Relaxed structures: I41/amd WB(001) on I41/amd Mo2N(001)

2 cells of WB(001) on 1 of Mo2N(001), with [110] along [100]; the film is strained by −3.7% and −3.7% in the plane and +3.6% along its normal. The learned potential PET-MAD placed the film on the substrate, for up to three pairs of terminations. DFT then relaxed up to 6 Å on each side of the interface, with the rest of the substrate held and the rest of the film rigid, and the same atoms of each slab alone.

The interface (12 B, 12 Mo, 6 N and 12 W atoms), relaxed in r2SCAN+rVV10:
42
Lattice="4.2552 0 0 0 4.2552 0 0 0 38.4" pbc="T T F"
N 4.229 2.052 7.315
Mo 2.103 2.256 7.61
Mo 4.241 4.224 7.657
Mo 2.103 0.007 9.367
Mo 4.226 2.08 9.485
N 2.089 2.107 9.607
Mo 4.222 0.022 11.412
N 2.078 0.001 11.493
Mo 2.145 2.131 11.677
Mo 0.006 2.127 13.376
N 0.009 4.253 13.501
Mo 2.138 0 13.58
Mo 2.134 2.133 15.25
N 0.009 2.129 15.488
Mo 0.014 0.004 15.654
N 2.141 2.135 17.211
Mo 2.143 0.006 17.608
Mo 0.014 2.134 17.646
B 3.21 1.073 19.399
B 1.075 3.198 19.399
W 1.079 1.069 20.061
W 3.206 3.203 20.059
W 3.204 1.076 21.859
W 1.082 3.197 21.86
B 1.078 1.071 22.627
B 3.208 3.202 22.626
B 2.143 0.009 23.661
B 0.016 2.137 23.659
W 0.016 0.009 24.381
W 2.143 2.137 24.381
W 2.143 0.009 26.263
W 0.016 2.137 26.263
B 0.016 0.011 26.999
B 2.143 2.138 26.999
B 1.08 1.075 28.07
B 3.207 3.203 28.07
W 3.208 1.074 28.76
W 1.08 3.201 28.76
W 1.081 1.076 30.646
W 3.209 3.203 30.646
B 3.208 1.075 31.155
B 1.08 3.203 31.155

The strained slab of I41/amd WB(001) alone (12 B and 12 W atoms), relaxed in r2SCAN+rVV10:
24
Lattice="4.2552 0 0 0 4.2552 0 0 0 25.6" pbc="T T F"
B 3.226 1.103 6.993
B 1.099 3.231 6.993
W 1.098 1.103 7.495
W 3.226 3.231 7.495
W 3.226 1.103 9.348
W 1.098 3.231 9.348
B 1.098 1.103 10.083
B 3.226 3.231 10.083
B 2.162 0.039 11.118
B 0.035 2.167 11.118
W 0.035 0.039 11.861
W 2.162 2.167 11.861
W 2.162 0.039 13.715
W 0.035 2.166 13.715
B 0.035 0.04 14.451
B 2.162 2.168 14.451
B 1.099 1.105 15.522
B 3.226 3.232 15.522
W 3.227 1.104 16.212
W 1.099 3.231 16.212
W 1.1 1.105 18.099
W 3.228 3.233 18.099
B 3.227 1.105 18.608
B 1.099 3.233 18.608
